Relaxed structures: Immm RbO(001) on Pnma LaYO3(001)

2 cells of RbO(001) on 1 of LaYO3(001), with [010] along [100]; the film is strained by +2.5% and +2.1% in the plane and −1.3% along its normal. The learned potential PET-MAD placed the film on the substrate, for up to three pairs of terminations. DFT then relaxed up to 6 Å on each side of the interface, with the rest of the substrate held and the rest of the film rigid, and the same atoms of each slab alone.

The interface (14 La, 66 O, 24 Rb and 14 Y atoms), relaxed in r2SCAN+rVV10:
118
Lattice="6.0746 0 0 0 8.4871 0 0 0 56" pbc="T T F"
O 2.26 0.183 6.89
O 2.263 4.059 6.893
O 0.551 6.366 7.301
La 2.94 6.367 7.417
La 3.257 2.121 7.596
Y 0.226 4.265 7.752
Y 0.224 8.466 7.752
O 5.654 2.121 7.894
O 4.309 4.893 8.79
O 4.305 7.842 8.783
O 1.014 4.527 9.709
O 1.011 8.207 9.709
O 2.721 2.122 9.835
La 5.748 6.364 10.471
Y 3.072 4.263 10.567
Y 3.071 8.466 10.567
La 0.363 2.122 10.746
O 3.391 6.366 11.351
O 4.896 0.587 11.725
O 4.896 3.657 11.725
O 1.859 0.587 12.406
O 1.859 3.657 12.406
O 0.364 6.365 12.769
La 3.339 2.122 13.439
Y 0 0 13.533
Y 0 4.244 13.533
La 2.735 6.365 13.626
O 5.711 2.122 14.296
O 4.215 4.83 14.659
O 4.215 7.901 14.659
O 1.178 4.83 15.34
O 1.178 7.901 15.34
O 2.674 2.122 15.703
La 5.772 6.365 16.373
Y 3.037 0 16.466
Y 3.037 4.244 16.466
La 0.302 2.122 16.559
O 3.401 6.365 17.23
O 4.896 0.587 17.593
O 4.896 3.657 17.593
O 1.859 0.587 18.274
O 1.859 3.657 18.274
O 0.364 6.365 18.637
La 3.339 2.122 19.307
Y 0 0 19.4
Y 0 4.244 19.4
La 2.735 6.365 19.493
O 5.711 2.122 20.164
O 4.215 4.83 20.526
O 4.215 7.901 20.526
O 1.198 4.857 21.197
O 1.198 7.867 21.195
O 2.688 2.121 21.587
La 5.764 6.361 22.231
Y 3.019 0.01 22.345
Y 3.022 4.227 22.341
La 0.332 2.125 22.443
O 3.384 6.362 23.09
O 5.005 0.402 23.29
O 5.017 3.863 23.287
O 1.762 0.634 24.128
O 1.782 3.633 24.149
O 0.367 6.365 24.814
Y 5.884 0.035 25.189
Y 5.886 4.208 25.195
La 2.821 6.329 25.316
La 3.187 2.105 25.412
O 5.558 2.121 25.74
O 3.858 8.23 26.046
O 3.866 4.453 26.077
Rb 4.652 3.365 28.873
Rb 4.532 7.598 28.902
O 3.843 1.244 30.432
O 5.33 1.215 30.452
O 3.867 5.458 30.471
O 5.353 5.468 30.452
Rb 1.557 1.205 31.968
Rb 1.569 5.444 31.974
Rb 4.601 3.335 32.154
Rb 4.606 7.586 32.159
O 0.821 3.318 33.795
O 2.317 3.317 33.793
O 0.822 7.563 33.794
O 2.317 7.565 33.788
Rb 1.572 1.195 35.475
Rb 4.611 3.316 35.54
Rb 1.572 5.438 35.475
Rb 4.611 7.56 35.54
O 3.857 1.168 37.239
O 5.368 1.225 37.242
O 3.857 5.411 37.239
O 5.368 5.468 37.242
Rb 4.609 3.317 38.942
Rb 4.609 7.56 38.942
Rb 1.573 1.194 39.008
Rb 1.573 5.438 39.008
O 0.82 3.29 40.707
O 2.331 3.346 40.709
O 0.82 7.533 40.707
O 2.331 7.59 40.709
Rb 1.572 1.195 42.409
Rb 1.572 5.438 42.409
Rb 4.611 3.316 42.475
Rb 4.611 7.56 42.475
O 3.854 1.189 44.153
O 5.362 1.196 44.16
O 3.854 5.433 44.153
O 5.362 5.439 44.16
Rb 1.567 1.183 45.819
Rb 1.567 5.427 45.819
Rb 4.602 3.311 45.943
Rb 4.602 7.555 45.943
O 0.812 3.306 47.519
O 2.324 3.308 47.53
O 0.812 7.55 47.519
O 2.324 7.552 47.53
Rb 1.558 1.19 49.08
Rb 1.558 5.433 49.08

The strained slab of Immm RbO(001) alone (24 O and 24 Rb atoms), relaxed in r2SCAN+rVV10:
48
Lattice="6.0746 0 0 0 8.4871 0 0 0 33.6" pbc="T T F"
Rb 4.632 3.303 6.74
Rb 4.632 7.546 6.74
O 3.884 1.18 8.24
O 5.389 1.18 8.235
O 3.884 5.423 8.24
O 5.389 5.423 8.235
Rb 1.6 1.181 9.809
Rb 1.6 5.425 9.809
Rb 4.639 3.301 9.985
Rb 4.639 7.545 9.985
O 0.852 3.304 11.61
O 2.352 3.303 11.608
O 0.852 7.547 11.61
O 2.352 7.547 11.608
Rb 1.603 1.182 13.3
Rb 1.603 5.426 13.3
Rb 4.641 3.304 13.365
Rb 4.641 7.547 13.365
O 3.888 1.155 15.065
O 5.399 1.212 15.066
O 3.888 5.399 15.065
O 5.399 5.456 15.066
Rb 1.604 1.182 16.832
Rb 4.64 3.304 16.767
Rb 1.604 5.425 16.832
Rb 4.64 7.548 16.767
O 0.851 3.277 18.532
O 2.362 3.334 18.534
O 0.851 7.521 18.532
O 2.362 7.578 18.534
Rb 1.603 1.182 20.234
Rb 1.603 5.426 20.234
Rb 4.641 3.304 20.3
Rb 4.641 7.547 20.3
O 3.885 1.177 21.978
O 5.393 1.183 21.985
O 3.885 5.42 21.978
O 5.393 5.427 21.985
Rb 1.597 1.171 23.644
Rb 1.597 5.414 23.644
Rb 4.633 3.299 23.768
Rb 4.633 7.542 23.768
O 0.843 3.294 25.344
O 0.843 7.537 25.344
O 2.355 3.296 25.355
O 2.355 7.539 25.355
Rb 1.588 1.177 26.905
Rb 1.588 5.421 26.905
